Relaxed point defects in AgCu2SbTe4 (I-42m)

Each is one defect in a periodic cell, named by the atoms that it adds and removes. Nearby atoms may have rearranged, and its site needn't be the most stable one. Unless it was free, the lattice is the bulk crystal's, which may come from another functional.

One Cu vacancy (Ag6Cu11Sb6Te24), relaxed in r2SCAN+rVV10:
47
Lattice="3.0908 -9.2725 -6.0747 3.0908 9.2725 -6.0747 12.3634 24.7267 0" pbc="T T T"
Ag 6.239 0.117 -12.038
Te 10.823 10.824 -10.483
Te 17.005 23.225 -10.414
Cu 9.264 12.36 -9.155
Cu 12.357 15.491 -9.096
Cu 15.471 18.546 -9.074
Cu 9.232 6.105 -9.038
Cu 15.478 24.784 -9.042
Te 4.783 1.614 -7.918
Te 7.537 4.581 -7.905
Te 10.776 7.73 -7.803
Te 7.755 10.785 -7.818
Te 10.794 13.915 -7.815
Te 10.75 20.148 -7.791
Te 13.959 23.16 -7.764
Te 4.634 -4.61 -7.749
Te 4.556 7.796 -7.742
Te 13.911 17.011 -7.738
Ag 3.16 3.008 -6.164
Sb 6.105 -0.019 -6.093
Ag 9.17 3.211 -6.137
Sb 6.199 6.214 -6.091
Ag 9.272 9.276 -6.066
Sb 12.368 12.354 -6.069
Ag 9.274 15.441 -6.095
Sb 12.361 24.733 -6.062
Sb 6.188 12.32 -6.038
Sb 12.337 18.621 -6.032
Ag 15.364 21.544 -5.994
Te 4.602 4.622 -4.399
Te 7.756 13.94 -4.354
Te 10.787 16.962 -4.365
Te 10.769 23.163 -4.352
Te 13.953 26.317 -4.364
Te 4.598 -1.62 -4.323
Te 7.719 7.798 -4.316
Te 10.798 10.789 -4.328
Te 4.547 11.005 -4.212
Te 13.952 19.97 -4.213
Cu 6.099 9.341 -3.071
Cu 9.256 18.541 -3.053
Cu 12.39 21.635 -3.073
Cu 3.073 -0.024 -3.035
Cu 3.089 6.187 -3.045
Cu 9.275 12.374 -3.012
Te 4.651 7.713 -1.711
Te 10.84 20.064 -1.736
